Relaxed structures from a DFT study of an O vacancy in amorphous Ga-Zn oxide (Ga:Zn = 1:2)

They can include metastable forms and reference structures, such as a clean host or a free molecule. Learned potentials proposed many of the starting structures, and made any amorphous part.

A periodic cell (Ga24O83Zn48, charge +2), relaxed in r2SCAN:
155
Lattice="12.6149 0 0 0 12.6149 0 0 0 12.6149" pbc="T T T"
Zn 5.88 1.348 0.087
Zn 3.996 5.652 0.175
Ga 1.07 6.971 0.244
O 11.69 0.446 0.272
O 4.582 12.564 0.548
O 4.377 9.248 0.908
Zn 12.043 2.382 0.969
Zn 6.673 4.021 0.99
Zn 10.452 6.825 1.035
O 1.553 12.447 0.961
O 0.972 3.532 1.09
O 8.638 4.368 1.139
O 12.243 7.482 1.23
O 8.811 0.593 1.291
O 5.512 5.459 1.27
O 2.47 6.439 1.306
O 8.994 8.043 1.312
Ga 8.1 11.437 1.517
Ga 3.146 0.192 1.676
Zn 5.088 10.782 1.7
Zn 3.447 8.089 2.049
Zn 12.589 12.405 1.992
O 6.426 2.251 2.09
O 9.41 10.541 2.436
O 3.306 1.867 2.514
Ga 1.679 2.8 2.627
O 1.729 8.976 2.554
O 6.612 11.461 2.582
O 0.105 1.768 2.766
Zn 8.225 1.917 2.889
Zn 8.833 5.154 2.887
Ga 0.152 8.16 2.874
O 3.496 11.525 2.932
Ga 9.556 8.723 2.965
Zn 5.277 5.648 3.131
Zn 2.127 5.992 3.232
O 10.204 6.502 3.158
Ga 5.025 2.252 3.282
O 3.844 6.931 3.607
Zn 10 11.854 3.638
O 11.353 9.038 3.697
O 11.985 11.898 3.74
O 1.873 4.187 3.786
Zn 2.386 10.165 3.839
O 7.169 5.766 3.85
O 4.855 3.916 4.029
O 0.445 6.723 4.018
O 8.945 3.481 4.11
O 8.716 0.555 4.244
Zn 6.992 12.198 4.307
O 5.406 0.854 4.505
O 8.512 8.557 4.507
Zn 12.335 1.031 4.558
Ga 11.36 6.226 4.595
Zn 4.052 12.04 4.698
O 11.599 4.341 4.914
Ga 7.301 7.263 4.899
Ga 11.9 10.336 4.985
Ga 0.773 3.995 5.226
Zn 3.883 7.995 5.209
O 3.917 10.059 5.168
O 1.08 10.113 5.311
O 1.006 2.168 5.436
Ga 10.231 3.208 5.461
Zn 7.721 4.459 5.46
O 10.258 10.994 5.567
O 5.818 8.036 5.661
O 10.972 1.556 5.898
Ga 4.907 3.966 5.859
O 7.269 11.105 5.896
Zn 8.777 9.8 6.025
Zn 5.684 9.975 5.979
Zn 9.525 0.18 6.084
O 3.041 0.141 6.173
O 6.537 3.117 6.208
O 10.835 6.819 6.221
Zn 5.253 1.347 6.395
O 7.572 6.207 6.492
Ga 2.329 1.756 6.634
O 3.838 2.717 6.587
O 1.299 4.864 6.723
O 4.512 5.524 6.673
O 2.673 7.528 6.66
Zn 1.999 11.3 6.715
Zn 1.301 8.756 6.897
O 9.278 3.702 6.994
Zn 9.171 6.956 7.234
O 0.263 12.09 7.248
Ga 2.788 5.82 7.268
Zn 5.826 6.797 7.311
O 12.096 9.217 7.312
Zn 7.848 2.417 7.529
Zn 12.204 1.264 7.573
O 8.574 0.555 7.718
O 8.659 8.825 7.777
O 5.624 0.368 7.908
Zn 11.708 7.3 7.873
O 5.664 10.183 7.919
Zn 7.042 11.699 7.855
O 2.527 9.972 8.1
O 1.323 2.128 8.168
Ga 12.104 10.806 8.285
Zn 0.934 4.085 8.502
O 10.352 11.256 8.628
Zn 9.955 4.414 8.698
Ga 4.211 9.466 8.723
O 5.223 7.821 8.846
O 10.063 6.364 8.867
O 2.575 5.228 9.035
Zn 6.925 8.954 8.992
O 11.084 1.441 9.12
Ga 9.689 0.3 9.203
O 7.025 2.432 9.228
Ga 9.454 9.777 9.243
Ga 5.558 1.351 9.427
O 11.832 4.198 9.384
O 0.239 7.181 9.414
O 7.831 10.684 9.499
O 4.053 2.329 9.628
Zn 2.316 1.624 9.798
Zn 2.007 10.757 9.889
Zn 4.081 4.228 10.015
O 5.841 5.053 9.989
O 0.145 10.567 9.984
Zn 2.086 6.703 10.292
O 8.82 4.279 10.447
Zn 11.717 2.595 10.484
Ga 7.042 3.767 10.451
Zn 11.856 5.83 10.472
Zn 9.271 7.04 10.507
O 10.318 8.78 10.495
O 3.85 10.116 10.479
Zn 5.694 6.874 10.585
Zn 12.355 8.773 10.558
O 2.353 12.509 10.683
O 7.469 7.827 10.801
O 5.848 0.218 10.883
O 9.098 0.285 10.947
O 0.938 2.351 11.148
Zn 7.453 11.749 11.065
O 3.88 6.985 11.298
Zn 4.16 11.926 11.312
O 0.86 5.534 11.639
O 1.457 8.294 11.612
Zn 0.864 0.363 11.867
O 3.398 4.064 11.856
O 10.412 5.942 11.897
Zn 3.459 8.803 11.903
O 6.663 2.92 12.033
Ga 1.637 3.866 12.045
O 10.594 2.739 12.238
Ga 9.516 4.306 12.158
Zn 8.031 8.759 12.439
Ga 9.919 0.893 12.46
O 7.58 10.61 12.595

A periodic cell (Ga24O83Zn48, charge +2), relaxed in HSE06:
155
Lattice="12.6149 0 0 0 12.6149 0 0 0 12.6149" pbc="T T T"
Zn 5.865 1.355 0.081
Zn 3.997 5.645 0.173
Ga 1.082 6.966 0.246
O 11.685 0.452 0.255
O 4.57 12.568 0.548
O 4.379 9.241 0.918
Zn 12.045 2.385 0.955
Zn 6.679 4.018 0.993
Zn 10.459 6.827 1.038
O 1.552 12.458 0.952
O 0.982 3.514 1.08
O 8.643 4.374 1.143
O 12.251 7.48 1.219
O 8.819 0.585 1.288
O 5.51 5.448 1.271
O 2.472 6.437 1.308
O 9 8.044 1.312
Ga 8.091 11.439 1.514
Ga 3.138 0.198 1.673
Zn 5.072 10.789 1.706
Zn 12.579 12.416 1.964
O 6.422 2.251 2.102
Zn 3.44 8.084 2.054
O 9.392 10.54 2.434
O 3.302 1.865 2.515
Ga 1.677 2.798 2.623
O 1.726 8.964 2.576
O 6.609 11.46 2.578
O 0.102 1.773 2.754
Zn 8.223 1.92 2.895
Zn 8.836 5.153 2.897
Ga 0.146 8.15 2.863
O 3.471 11.534 2.929
Ga 9.547 8.728 2.958
Zn 5.277 5.64 3.128
Zn 2.126 5.995 3.235
O 10.212 6.494 3.159
Ga 5.021 2.248 3.286
O 3.845 6.926 3.608
Zn 9.983 11.856 3.626
O 11.352 9.049 3.664
O 11.971 11.916 3.713
O 1.854 4.187 3.773
Zn 2.375 10.165 3.849
O 7.168 5.765 3.856
O 4.851 3.907 4.034
O 0.433 6.722 4.009
O 8.951 3.481 4.123
O 8.71 0.553 4.244
Zn 6.987 12.197 4.303
O 5.396 0.849 4.506
Zn 12.321 1.054 4.54
O 8.513 8.546 4.499
Ga 11.359 6.228 4.602
Zn 4.031 12.046 4.692
O 11.598 4.345 4.929
Ga 7.3 7.259 4.896
Ga 11.898 10.364 4.92
Ga 0.771 3.996 5.219
Zn 3.886 7.989 5.208
O 3.92 10.059 5.153
O 1.053 10.132 5.32
O 1.009 2.171 5.42
Ga 10.232 3.215 5.474
Zn 7.721 4.457 5.47
O 10.271 10.993 5.553
O 5.82 8.029 5.656
O 10.975 1.563 5.895
Ga 4.901 3.963 5.86
O 7.266 11.096 5.886
Zn 8.781 9.801 6.009
Zn 5.68 9.962 5.985
Zn 9.535 0.181 6.078
O 3.031 0.148 6.175
O 6.528 3.123 6.215
O 10.847 6.83 6.224
Zn 5.233 1.349 6.397
O 7.575 6.213 6.486
Ga 2.319 1.763 6.624
O 3.826 2.718 6.574
O 1.307 4.854 6.712
O 4.504 5.517 6.674
O 2.664 7.522 6.651
Zn 1.991 11.311 6.729
Zn 1.306 8.768 6.902
O 9.278 3.698 7
Zn 9.175 6.966 7.22
Ga 2.783 5.821 7.262
Zn 5.821 6.789 7.301
O 0.273 12.085 7.297
O 12.124 9.195 7.4
Zn 7.842 2.412 7.533
Zn 12.205 1.255 7.587
O 8.589 0.553 7.715
O 8.665 8.836 7.771
Zn 7.044 11.7 7.84
O 5.645 0.385 7.907
Zn 11.687 7.304 7.914
O 5.663 10.191 7.919
O 2.544 9.976 8.102
O 1.323 2.134 8.158
Ga 12.115 10.799 8.321
Zn 0.932 4.091 8.493
O 10.365 11.256 8.641
Zn 9.951 4.42 8.71
Ga 4.223 9.473 8.73
O 5.24 7.834 8.836
O 10.043 6.365 8.858
O 2.572 5.233 9.025
Zn 6.933 8.964 8.99
O 11.079 1.436 9.127
Ga 9.692 0.293 9.204
O 7.032 2.431 9.237
Ga 9.459 9.779 9.235
Ga 5.568 1.353 9.43
O 11.832 4.197 9.386
O 0.229 7.166 9.454
O 7.84 10.69 9.491
O 4.062 2.326 9.621
Zn 2.323 1.625 9.788
Zn 2.019 10.754 9.889
Zn 4.083 4.226 10.009
O 5.846 5.045 9.987
O 0.158 10.579 10.021
Zn 2.086 6.693 10.304
Zn 11.719 2.593 10.482
Ga 7.042 3.765 10.454
O 8.815 4.276 10.46
Zn 11.866 5.809 10.499
Zn 9.28 7.049 10.505
O 10.32 8.786 10.483
O 3.86 10.111 10.481
Zn 5.703 6.868 10.569
Zn 12.366 8.778 10.57
O 2.366 12.511 10.667
O 7.474 7.829 10.806
O 5.851 0.221 10.885
O 9.105 0.284 10.945
O 0.94 2.347 11.144
Zn 7.46 11.747 11.059
O 3.891 6.977 11.294
Zn 4.163 11.93 11.308
O 1.474 8.288 11.627
O 0.871 5.522 11.656
Zn 0.872 0.35 11.85
O 3.399 4.058 11.849
O 10.41 5.935 11.902
Zn 3.477 8.791 11.904
O 6.654 2.925 12.033
Ga 1.645 3.854 12.043
O 10.586 2.738 12.24
Ga 9.514 4.305 12.163
Zn 8.018 8.762 12.447
Ga 9.917 0.891 12.456
O 7.579 10.614 12.595

A periodic cell (Ga24O83Zn48, charge +2), relaxed in r2SCAN:
155
Lattice="12.6149 0 0 0 12.6149 0 0 0 12.6149" pbc="T T T"
Ga 1.175 7.102 0.198
Zn 6.279 1.245 0.268
O 11.257 0.515 0.61
Zn 3.976 5.59 0.551
O 4.619 12.501 0.723
Zn 11.995 2.373 0.845
O 1.092 3.297 0.835
O 1.481 12.49 0.926
Zn 6.65 4.027 0.978
O 8.601 4.407 1.032
Zn 10.529 6.759 1.046
O 8.303 0.745 1.086
O 12.309 7.558 1.139
O 9.138 8.088 1.13
O 4.423 9.143 1.083
O 5.576 5.507 1.413
O 2.489 6.565 1.372
Ga 8.134 11.509 1.551
Ga 3.082 0.135 1.73
Zn 5.089 10.76 1.701
Zn 12.456 12.544 1.931
O 6.309 2.31 2.17
Zn 3.315 8.268 2.293
O 3.225 1.836 2.537
Ga 1.618 2.795 2.537
O 9.449 10.714 2.534
O 6.632 11.294 2.599
O 12.609 1.903 2.719
Ga 9.456 8.843 2.747
Zn 8.825 5.019 2.819
Ga 0.054 8.246 2.788
O 1.654 9.063 2.948
Zn 8.074 1.85 2.98
O 10.277 6.262 3.055
O 3.173 11.491 3.072
Zn 5.235 5.597 3.281
Zn 2.112 6.01 3.272
Ga 4.906 2.201 3.361
O 11.185 8.999 3.475
O 1.674 4.228 3.667
O 3.79 6.898 3.666
O 12.52 11.851 3.717
O 7.183 5.672 3.821
Zn 10.842 10.923 3.845
Zn 1.509 10.718 3.889
O 8.922 3.416 4.037
O 0.423 6.841 4.047
O 4.692 3.874 4.127
O 8.469 0.513 4.274
O 8.503 8.568 4.345
Zn 6.894 12.055 4.333
O 5.265 0.724 4.537
Zn 12.372 1.03 4.457
Ga 11.348 6.146 4.526
Ga 7.321 7.251 4.733
Zn 3.905 11.899 4.792
O 11.618 4.347 5.02
Zn 3.753 8.078 5.178
O 1.107 2.081 5.314
Ga 0.81 3.886 5.25
Ga 10.206 3.182 5.363
Zn 7.685 4.443 5.434
O 5.763 7.938 5.406
O 3.901 10.018 5.555
Zn 0.669 7.963 5.712
O 10.984 1.541 5.754
O 0.73 9.914 5.787
O 10.341 10.998 5.776
Zn 9.475 0.222 5.851
Zn 8.738 9.811 5.869
Ga 4.769 3.851 5.97
O 7.098 10.939 6.003
O 11.216 7.131 6.108
O 6.461 3.101 6.194
O 2.695 12.367 6.24
Zn 5.667 9.705 6.271
Zn 5.318 1.208 6.44
O 7.669 6.302 6.376
O 2.379 7.435 6.426
Ga 2.255 1.465 6.623
O 3.799 2.438 6.56
O 9.21 3.774 6.827
O 1.369 4.679 6.768
O 4.49 5.464 6.789
Zn 2.418 10.52 6.83
Ga 11.897 10.573 6.772
Zn 5.856 6.801 7.088
Zn 9.29 7.052 7.069
Ga 2.711 5.846 7.235
Zn 7.841 2.469 7.44
O 8.526 0.589 7.543
Zn 12.03 1.407 7.512
O 8.721 8.878 7.631
O 12.567 12.076 7.639
Zn 7.174 11.758 7.819
O 5.575 0.19 7.996
Zn 11.697 7.322 8.005
O 1.239 1.965 8.081
O 5.603 8.588 8.072
O 11.426 9.372 8.114
O 2.675 9.627 8.492
Zn 10.044 4.267 8.601
O 10.631 2.038 8.745
Zn 1.058 3.958 8.673
O 10.06 6.321 8.662
O 2.589 5.381 9.033
Ga 9.713 9.869 8.966
Zn 7.258 8.842 9.073
O 10.315 11.62 9.115
Ga 9.485 0.684 9.164
O 7.079 2.374 9.183
Ga 4.22 9.014 9.248
O 7.82 10.685 9.331
O 11.848 4.298 9.351
Ga 12.109 11.866 9.44
Ga 5.586 1.312 9.478
O 4.106 2.353 9.602
O 0.164 7.284 9.568
Zn 2.338 1.578 9.755
Zn 4.084 4.266 9.918
O 5.88 5.023 9.879
Zn 2.214 10.684 10.033
Zn 2.082 6.891 10.181
Zn 11.832 2.549 10.339
Zn 12.134 8.942 10.297
Ga 7.065 3.721 10.417
O 8.772 4.445 10.38
Zn 9.286 6.831 10.356
O 4.196 7.535 10.405
O 12.293 0.679 10.536
O 1.234 2.993 10.544
O 10.085 8.87 10.54
O 0.332 10.639 10.522
Zn 11.933 5.774 10.554
Zn 5.944 6.747 10.579
O 7.564 7.752 10.671
O 4.179 10.225 10.69
O 2.554 12.508 10.662
O 8.885 0.619 10.889
O 5.967 0.285 10.996
Zn 7.549 11.733 10.978
Zn 4.286 12.042 11.435
O 1.865 8.292 11.612
O 0.9 5.668 11.693
O 3.496 4.473 11.782
Zn 0.89 12.581 11.783
Ga 1.752 4.032 11.921
O 10.435 5.967 11.864
O 6.643 2.957 12.017
Zn 3.712 8.819 12.001
O 10.579 2.8 12.118
Ga 9.516 4.339 12.079
Zn 8.714 8.997 12.079
Ga 9.701 1.055 12.454
O 7.912 10.681 12.531

A periodic cell (Ga24O83Zn48, charge +2), relaxed in HSE06:
155
Lattice="12.6149 0 0 0 12.6149 0 0 0 12.6149" pbc="T T T"
Ga 1.173 7.09 0.201
Zn 6.294 1.254 0.264
O 11.236 0.53 0.631
Zn 3.959 5.571 0.564
O 4.607 12.477 0.724
O 1.084 3.299 0.835
Zn 11.981 2.381 0.861
O 1.486 12.497 0.914
Zn 6.659 4.027 0.983
O 8.606 4.42 1.036
Zn 10.525 6.762 1.048
O 8.302 0.741 1.073
O 12.305 7.558 1.127
O 9.129 8.086 1.138
O 4.424 9.131 1.081
O 5.566 5.495 1.409
O 2.479 6.555 1.377
Ga 8.141 11.513 1.548
Ga 3.078 0.129 1.732
Zn 5.128 10.744 1.654
Zn 12.468 12.551 1.916
O 6.312 2.304 2.176
Zn 3.302 8.266 2.287
O 3.231 1.838 2.521
Ga 1.625 2.796 2.526
O 9.45 10.711 2.524
O 6.643 11.283 2.592
O 0.007 1.906 2.719
Ga 9.444 8.849 2.746
Zn 8.83 5.019 2.827
Ga 0.042 8.239 2.775
O 1.633 9.062 2.926
Zn 8.075 1.85 2.991
O 10.293 6.244 3.06
O 3.123 11.517 3.092
Zn 5.238 5.597 3.276
Zn 2.108 6.007 3.277
Ga 4.905 2.195 3.358
O 11.175 8.99 3.46
O 1.681 4.218 3.668
O 3.788 6.9 3.66
O 12.496 11.856 3.701
O 7.184 5.678 3.825
Zn 10.837 10.909 3.846
Zn 1.477 10.713 3.867
O 0.42 6.846 4.035
O 8.929 3.419 4.05
O 4.703 3.866 4.126
O 8.464 0.505 4.272
O 8.497 8.566 4.343
Zn 6.89 12.05 4.326
Zn 12.368 1.034 4.447
O 5.26 0.721 4.537
Ga 11.36 6.143 4.529
Ga 7.321 7.251 4.734
Zn 3.888 11.9 4.791
O 11.628 4.346 5.025
Ga 0.816 3.874 5.247
Zn 3.753 8.065 5.183
O 1.102 2.07 5.323
Ga 10.213 3.191 5.372
Zn 7.688 4.442 5.436
O 5.765 7.928 5.411
O 3.904 10.011 5.545
O 10.982 1.548 5.745
Zn 0.661 7.963 5.708
Zn 9.477 0.228 5.846
O 0.722 9.917 5.789
O 10.341 10.997 5.776
Zn 8.734 9.813 5.871
Ga 4.771 3.851 5.965
O 7.09 10.933 6.005
O 11.239 7.122 6.113
O 6.46 3.111 6.201
Zn 5.662 9.694 6.269
O 2.731 12.375 6.277
Zn 5.294 1.211 6.441
O 7.676 6.306 6.371
O 2.369 7.42 6.419
Ga 2.258 1.467 6.625
O 3.792 2.449 6.551
O 9.218 3.774 6.834
O 1.379 4.666 6.76
O 4.487 5.46 6.784
Zn 2.425 10.512 6.814
Ga 11.893 10.575 6.775
Zn 5.858 6.793 7.084
Zn 9.292 7.055 7.072
Ga 2.71 5.838 7.23
Zn 7.838 2.475 7.445
O 8.537 0.598 7.544
Zn 12.034 1.401 7.505
O 8.731 8.882 7.636
O 12.558 12.072 7.644
Zn 7.181 11.772 7.81
O 5.592 0.21 8.001
Zn 11.681 7.338 8.029
O 1.243 1.964 8.079
O 5.61 8.581 8.083
O 11.423 9.38 8.115
O 2.698 9.627 8.481
Zn 10.046 4.278 8.611
O 10.643 2.027 8.746
Zn 1.056 3.958 8.669
O 10.052 6.329 8.667
O 2.586 5.389 9.028
Ga 9.717 9.872 8.971
Zn 7.264 8.857 9.072
O 10.319 11.618 9.114
Ga 9.497 0.68 9.16
O 7.081 2.388 9.189
Ga 4.227 9.01 9.251
O 7.827 10.695 9.324
O 11.847 4.298 9.352
Ga 12.108 11.867 9.443
Ga 5.596 1.322 9.482
O 4.118 2.36 9.6
O 0.149 7.295 9.592
Zn 2.351 1.589 9.752
Zn 4.086 4.272 9.931
O 5.882 5.031 9.895
Zn 2.229 10.694 10.004
Zn 2.068 6.892 10.183
Zn 11.836 2.539 10.335
Zn 12.124 8.952 10.327
Ga 7.064 3.729 10.421
O 8.768 4.448 10.39
Zn 9.286 6.838 10.365
O 4.203 7.543 10.411
O 1.231 2.989 10.542
O 10.082 8.884 10.546
O 0.349 10.643 10.51
O 12.284 0.666 10.55
Zn 11.935 5.768 10.561
Zn 5.947 6.754 10.594
O 2.562 12.511 10.644
O 7.565 7.761 10.669
O 4.181 10.226 10.685
O 8.899 0.615 10.882
O 5.969 0.293 10.999
Zn 7.558 11.739 10.974
Zn 4.289 12.046 11.428
O 1.867 8.279 11.626
O 0.899 5.66 11.699
O 3.483 4.46 11.791
Zn 0.907 12.546 11.764
Ga 1.742 4.024 11.919
O 10.43 5.965 11.865
O 6.644 2.968 12.017
Zn 3.708 8.826 11.996
O 10.569 2.805 12.125
Ga 9.513 4.342 12.082
Zn 8.693 8.997 12.089
Ga 9.702 1.06 12.448
O 7.9 10.685 12.533

A periodic cell (Ga24O83Zn48, charge +2), relaxed in r2SCAN:
155
Lattice="12.6149 0 0 0 12.6149 0 0 0 12.6149" pbc="T T T"
Zn 5.852 1.362 0.093
O 11.682 0.336 0.185
Zn 4.032 5.705 0.185
Ga 1.104 7.04 0.269
O 4.552 12.566 0.553
Zn 12.332 2.217 0.653
O 1.516 12.249 0.865
Zn 6.679 4.034 0.984
O 4.384 9.265 0.953
O 0.998 3.592 1.106
O 8.652 4.351 1.147
Zn 10.465 6.815 1.059
O 12.247 7.511 1.23
O 8.833 0.603 1.31
O 5.546 5.493 1.277
O 2.49 6.467 1.329
O 9.011 8.05 1.309
Ga 8.083 11.458 1.513
Ga 3.057 0.168 1.617
Zn 5.053 10.827 1.727
Zn 12.601 12.382 1.959
O 6.417 2.255 2.078
Zn 3.453 8.108 2.092
O 9.384 10.561 2.448
O 3.293 1.851 2.453
Ga 1.696 2.826 2.616
O 1.725 8.983 2.597
O 6.595 11.501 2.576
O 0.218 1.687 2.694
Zn 8.225 1.95 2.877
Zn 8.846 5.159 2.888
Ga 0.15 8.154 2.886
O 3.425 11.556 2.939
Ga 9.547 8.744 2.958
Zn 5.276 5.653 3.135
Ga 5 2.242 3.249
Zn 2.13 5.981 3.249
O 10.21 6.512 3.185
O 3.841 6.93 3.634
Zn 9.959 11.918 3.61
O 11.346 9.058 3.668
O 11.945 11.941 3.707
O 1.866 4.174 3.822
O 7.168 5.775 3.852
Zn 2.356 10.174 3.887
O 4.826 3.907 4.004
O 0.446 6.72 4.024
O 8.942 3.498 4.117
O 8.687 0.591 4.253
Zn 6.967 12.231 4.306
O 5.377 0.872 4.504
Zn 12.341 1.103 4.495
O 8.511 8.574 4.502
Ga 11.366 6.249 4.632
Zn 3.999 12.086 4.69
Ga 7.295 7.282 4.886
Ga 11.872 10.404 4.887
O 11.593 4.368 4.967
Zn 3.869 8.004 5.231
O 3.882 10.087 5.192
Ga 0.77 4.003 5.269
O 1.004 10.128 5.368
O 0.956 2.176 5.539
Ga 10.219 3.22 5.473
Zn 7.714 4.478 5.459
O 5.813 8.058 5.648
O 10.263 11.016 5.574
Ga 4.883 3.976 5.834
O 10.967 1.559 5.863
O 7.26 11.129 5.886
Zn 8.77 9.828 6.011
Zn 5.672 9.999 5.963
Zn 9.516 0.201 6.079
O 3.016 0.167 6.191
O 6.52 3.142 6.198
O 10.897 6.934 6.247
Zn 5.236 1.364 6.398
O 7.594 6.239 6.482
O 3.825 2.739 6.6
O 4.507 5.551 6.637
Ga 2.321 1.773 6.72
O 1.306 4.887 6.748
O 2.647 7.556 6.675
Zn 1.994 11.308 6.729
O 9.27 3.715 7.005
Zn 1.269 8.772 6.973
Zn 9.197 6.995 7.213
Ga 2.795 5.846 7.276
Zn 5.843 6.797 7.294
O 0.357 12.143 7.444
Zn 12.216 1.322 7.544
Zn 7.824 2.439 7.527
O 8.559 0.569 7.712
O 12.178 9.257 7.674
O 8.692 8.864 7.771
O 5.605 0.382 7.912
O 5.691 10.182 7.905
Zn 7.032 11.718 7.855
Zn 11.698 7.325 7.979
O 2.569 9.971 8.111
O 1.327 2.164 8.249
Zn 0.962 4.114 8.541
Ga 12.152 10.912 8.482
Zn 9.959 4.434 8.712
Ga 4.262 9.452 8.731
O 10.39 11.318 8.73
O 5.265 7.815 8.838
O 10.046 6.391 8.864
O 2.606 5.263 9.047
Zn 6.964 8.96 8.984
O 11.052 1.511 9.07
Ga 9.664 0.366 9.209
O 6.99 2.447 9.22
Ga 9.48 9.806 9.242
Ga 5.52 1.367 9.432
O 11.839 4.253 9.384
O 0.261 7.202 9.508
O 7.845 10.698 9.495
O 4.002 2.318 9.669
Zn 2.1 10.766 9.823
Zn 2.242 1.649 9.966
Zn 4.098 4.224 10.017
O 5.856 5.059 9.992
Zn 2.119 6.734 10.316
O 0.2 10.752 10.265
Zn 11.739 2.615 10.443
Ga 7.054 3.768 10.457
O 8.836 4.264 10.461
Zn 11.889 5.827 10.539
Zn 9.305 7.061 10.526
O 10.361 8.814 10.494
O 3.918 10.11 10.479
Zn 5.72 6.879 10.584
Zn 12.389 8.82 10.605
O 2.356 12.479 10.697
O 7.497 7.841 10.802
O 5.844 0.237 10.889
O 9.069 0.336 10.947
Zn 7.45 11.768 11.056
O 0.901 2.477 11.219
O 3.905 7.027 11.304
Zn 4.165 11.938 11.315
O 0.909 5.609 11.671
O 1.492 8.38 11.659
Zn 0.655 12.224 11.716
O 3.445 4.113 11.872
O 10.42 5.934 11.918
Zn 3.496 8.84 11.931
O 6.656 2.925 12.035
Ga 1.683 3.95 12.069
O 10.625 2.707 12.213
Ga 9.55 4.274 12.171
Zn 8.044 8.777 12.441
Ga 9.918 0.911 12.462
O 7.594 10.627 12.587

A periodic cell (Ga24O83Zn48, charge +2), relaxed in HSE06:
155
Lattice="12.6149 0 0 0 12.6149 0 0 0 12.6149" pbc="T T T"
Zn 5.838 1.371 0.089
O 11.678 0.344 0.178
Zn 4.03 5.699 0.186
Ga 1.11 7.039 0.27
O 4.539 12.573 0.553
Zn 12.301 2.234 0.675
O 1.512 12.256 0.868
Zn 6.686 4.034 0.989
O 4.388 9.261 0.959
O 1.006 3.572 1.093
Zn 10.471 6.82 1.059
O 8.657 4.358 1.151
O 12.253 7.515 1.224
O 8.84 0.593 1.307
O 5.543 5.486 1.279
O 2.49 6.471 1.329
O 9.014 8.051 1.314
Ga 8.08 11.458 1.513
Ga 3.05 0.173 1.617
Zn 5.042 10.834 1.73
Zn 12.588 12.393 1.945
O 6.413 2.255 2.091
Zn 3.448 8.108 2.095
O 9.373 10.559 2.448
O 3.286 1.849 2.458
Ga 1.691 2.824 2.611
O 1.722 8.975 2.614
O 6.596 11.495 2.574
O 0.202 1.699 2.685
Zn 8.225 1.949 2.881
Zn 8.85 5.156 2.9
Ga 0.144 8.153 2.879
O 3.411 11.564 2.935
Ga 9.542 8.748 2.957
Zn 5.277 5.646 3.135
Zn 2.127 5.99 3.248
O 10.218 6.503 3.186
Ga 4.995 2.239 3.255
O 3.844 6.926 3.633
Zn 9.956 11.909 3.607
O 11.346 9.068 3.653
O 11.942 11.948 3.698
O 1.846 4.181 3.803
O 7.169 5.773 3.859
Zn 2.348 10.181 3.889
O 4.823 3.9 4.011
O 0.436 6.726 4.017
O 8.952 3.498 4.13
O 8.689 0.586 4.25
Zn 6.968 12.23 4.301
O 5.372 0.867 4.504
Zn 12.334 1.111 4.487
O 8.512 8.564 4.498
Ga 11.366 6.253 4.637
Zn 3.989 12.087 4.684
Ga 7.297 7.276 4.888
Ga 11.873 10.412 4.865
O 11.594 4.375 4.98
Zn 3.874 7.999 5.228
O 3.893 10.084 5.169
Ga 0.77 4.006 5.258
O 0.995 10.146 5.371
O 0.971 2.181 5.503
Ga 10.224 3.228 5.485
Zn 7.716 4.474 5.469
O 5.816 8.048 5.648
O 10.271 11.016 5.566
Ga 4.881 3.972 5.838
O 10.975 1.569 5.866
O 7.255 11.119 5.877
Zn 8.771 9.83 6
Zn 5.671 9.984 5.97
Zn 9.526 0.206 6.073
O 3.01 0.172 6.186
O 6.514 3.146 6.204
O 10.903 6.937 6.249
Zn 5.219 1.365 6.398
O 7.598 6.242 6.48
O 3.818 2.738 6.59
O 4.502 5.539 6.647
Ga 2.313 1.779 6.698
O 1.316 4.874 6.738
O 2.645 7.546 6.669
Zn 1.988 11.323 6.742
O 9.27 3.71 7.01
Zn 1.284 8.785 6.965
Zn 9.2 7.005 7.206
Ga 2.791 5.842 7.274
Zn 5.837 6.788 7.288
Zn 7.819 2.435 7.533
O 0.358 12.135 7.47
Zn 12.215 1.308 7.564
O 8.575 0.568 7.71
O 12.201 9.246 7.702
O 8.697 8.874 7.77
Zn 7.034 11.721 7.84
O 5.624 0.398 7.911
O 5.69 10.19 7.907
Zn 11.683 7.331 8.002
O 2.583 9.977 8.11
O 1.325 2.163 8.227
Zn 0.958 4.113 8.532
Ga 12.155 10.9 8.495
Zn 9.953 4.441 8.722
Ga 4.27 9.46 8.736
O 10.398 11.313 8.739
O 5.279 7.829 8.831
O 10.031 6.393 8.86
O 2.598 5.265 9.041
Zn 6.969 8.971 8.984
O 11.052 1.498 9.085
Ga 9.667 0.357 9.21
O 6.996 2.447 9.23
Ga 9.48 9.809 9.241
Ga 5.529 1.368 9.436
O 11.834 4.252 9.382
O 0.252 7.192 9.529
O 7.852 10.705 9.49
O 4.011 2.314 9.667
Zn 2.106 10.763 9.826
Zn 2.247 1.648 9.949
Zn 4.097 4.222 10.018
O 5.858 5.053 9.991
Zn 2.118 6.723 10.326
O 0.21 10.745 10.27
Zn 11.739 2.617 10.445
Ga 7.053 3.768 10.463
O 8.83 4.263 10.474
Zn 9.31 7.068 10.526
O 10.361 8.818 10.486
O 3.92 10.108 10.48
Zn 11.898 5.812 10.552
Zn 5.726 6.874 10.569
Zn 12.394 8.817 10.611
O 2.357 12.48 10.688
O 7.5 7.844 10.81
O 5.844 0.238 10.892
O 9.075 0.331 10.946
Zn 7.455 11.765 11.054
O 0.91 2.49 11.189
O 3.915 7.022 11.301
Zn 4.162 11.946 11.311
O 0.913 5.603 11.684
O 1.502 8.373 11.665
Zn 0.662 12.219 11.718
O 3.44 4.113 11.869
O 10.419 5.929 11.922
Zn 3.513 8.83 11.931
O 6.645 2.933 12.037
Ga 1.684 3.942 12.063
O 10.616 2.707 12.22
Ga 9.547 4.277 12.177
Ga 9.917 0.906 12.458
Zn 8.024 8.777 12.457
O 7.593 10.631 12.59
